Relaxed surfaces of BRuIr5ScSn (Imm2)

Miller indices refer to the conventional cell with roughly a = 5.7 Å, b = 5.7 Å, c = 8.0 Å. A slab's termination, or an adsorbate's site, needn't be the most stable one. Unless it was free, the lattice is the bulk crystal's, which may come from another functional.

A (011) slab (3 B, 15 Ir, 3 Ru, 3 Sc and 3 Sn atoms), relaxed in r2SCAN with the first 9 atoms held:
27
Lattice="5.6614 0 0 -2.8307 4.9321 0 0 0 26.5774" pbc="T T F"
Ir 1.367 0.743 12.089
Ir 4.295 0.743 12.089
Sc 0 3.236 12.13
Ir 2.831 3.286 12.094
B 2.831 1.571 13.299
Sn 2.831 4.864 14.45
Ir -1.367 2.428 14.488
Ir 1.367 2.428 14.488
Ru 0 4.818 14.482
Sc 2.831 4.907 7.399
Ir 2.831 0.102 7.594
Ir 1.516 2.366 7.573
Ir 4.145 2.366 7.573
B 0 3.249 8.623
Ru 0 1.544 9.827
Ir -1.475 4.101 9.848
Ir 1.475 4.101 9.848
Sn 2.831 1.602 9.895
Ir 0 1.626 16.722
Sc 2.831 1.565 16.742
Ir -1.359 3.99 16.725
Ir 1.359 3.99 16.725
B 2.831 4.822 17.948
Ir 1.508 0.822 18.976
Ir 4.153 0.822 18.976
Ru 2.831 3.151 19.076
Sn 0 3.23 19.231

A (101) slab (3 B, 15 Ir, 3 Ru, 3 Sc and 3 Sn atoms), relaxed in r2SCAN with the first 9 atoms held:
27
Lattice="5.6689 0 0 2.8344 4.93 0 0 0 26.5676" pbc="T T F"
Sn 2.834 1.706 12.126
Ir 5.669 1.655 12.091
Ir 4.203 4.198 12.085
Ir 7.135 4.198 12.085
B 5.669 3.371 13.294
Sc 5.669 0.081 14.443
Ru 2.834 0.128 14.477
Ir 1.466 2.516 14.482
Ir 4.203 2.516 14.482
Sn 5.669 0.024 7.373
Ir 4.338 2.555 7.561
Ir 7 2.555 7.561
Ir 5.669 4.865 7.583
B 2.834 1.7 8.641
Sc 5.669 3.331 9.818
Ir 1.357 0.829 9.852
Ir 4.312 0.829 9.852
Ru 2.834 3.382 9.855
Ir 1.462 0.959 16.724
Ir 4.206 0.959 16.724
Ir 2.834 3.323 16.721
Sn 5.669 3.392 16.671
B 5.669 0.102 17.964
Ru 5.669 1.832 19.022
Ir 4.361 4.119 18.977
Ir 6.977 4.119 18.977
Sc 2.834 1.717 19.14

A (010) slab (4 B, 20 Ir, 4 Ru, 4 Sc and 4 Sn atoms), relaxed in r2SCAN:
36
Lattice="5.6614 0 0 0 8.0727 0 0 0 26.141" pbc="T T F"
Ir 1.408 8.05 7.725
Ir 4.253 8.05 7.725
B 2.831 4.055 8.723
Ru 2.831 1.96 8.81
Sn 0 2.092 8.771
Sc 0 6.041 8.896
Ir 2.831 6.095 8.859
Ir 1.372 4.001 10.194
Ir 4.289 4.001 10.194
Ir 1.471 0.029 10.278
Ir 4.191 0.029 10.278
Ir 0 2.073 11.646
Ru 0 6.006 11.633
Sn 2.831 6.021 11.641
Sc 2.831 2.042 11.659
B 0 8.056 11.724
Ir 1.358 4.045 12.975
Ir 4.303 4.045 12.975
Ir 1.472 0.009 13.165
Ir 4.189 0.009 13.165
B 2.831 4.019 14.417
Sn 0 1.985 14.5
Ru 2.831 1.97 14.508
Sc 0 6.079 14.481
Ir 2.831 6.109 14.495
Ir 1.36 4.065 15.863
Ir 4.301 4.065 15.863
Ir 1.458 8.037 15.947
Ir 4.203 8.037 15.947
Sc 2.831 2.005 17.245
Ir 0 2.059 17.282
Ru 0 5.997 17.331
B 0 0.019 17.418
Sn 2.831 6.129 17.37
Ir 1.422 4.014 18.416
Ir 4.239 4.014 18.416

A (112) slab (4 B, 20 Ir, 4 Ru, 4 Sc and 4 Sn atoms), relaxed in r2SCAN with the first 14 atoms held:
36
Lattice="5.6867 0 0 0.0075 8.0117 0 0 0 26.1892" pbc="T T F"
B 5.633 0.005 11.685
Sn 2.802 2.008 11.675
Ir 5.647 2.077 11.673
Ir 5.651 5.945 11.673
Sc 2.806 6.014 11.674
Ir 1.325 4.013 13.046
Ir 1.418 0.006 13.144
Ru 4.171 0.007 13.137
Ir 4.259 4.013 13.053
Ir 2.782 1.942 14.517
Sc 5.624 2.011 14.518
B 2.772 4.014 14.529
Sn 5.628 6.017 14.518
Ir 2.786 6.085 14.516
Ir 1.332 8.008 7.729
Ru 4.236 8.008 7.718
B 2.838 3.964 8.747
Ir 2.833 1.93 8.849
Sn 5.68 5.892 8.805
Sc 5.681 2.049 8.862
Ir 2.861 6.04 8.877
Ir 4.19 0.004 10.24
Ru 1.37 4.024 10.209
Ir 4.279 4.01 10.246
Ir 1.445 0.006 10.265
Ir 1.38 0.015 15.948
Ru 1.297 4.039 15.94
Ir 4.254 4.019 15.93
Ir 4.161 0.018 15.961
Ir 5.619 2.027 17.323
Sc 2.77 6.036 17.331
Sn 2.764 1.924 17.366
Ir 5.613 5.955 17.377
B 5.633 7.977 17.454
Ir 1.356 4.01 18.459
Ir 4.169 4.007 18.472
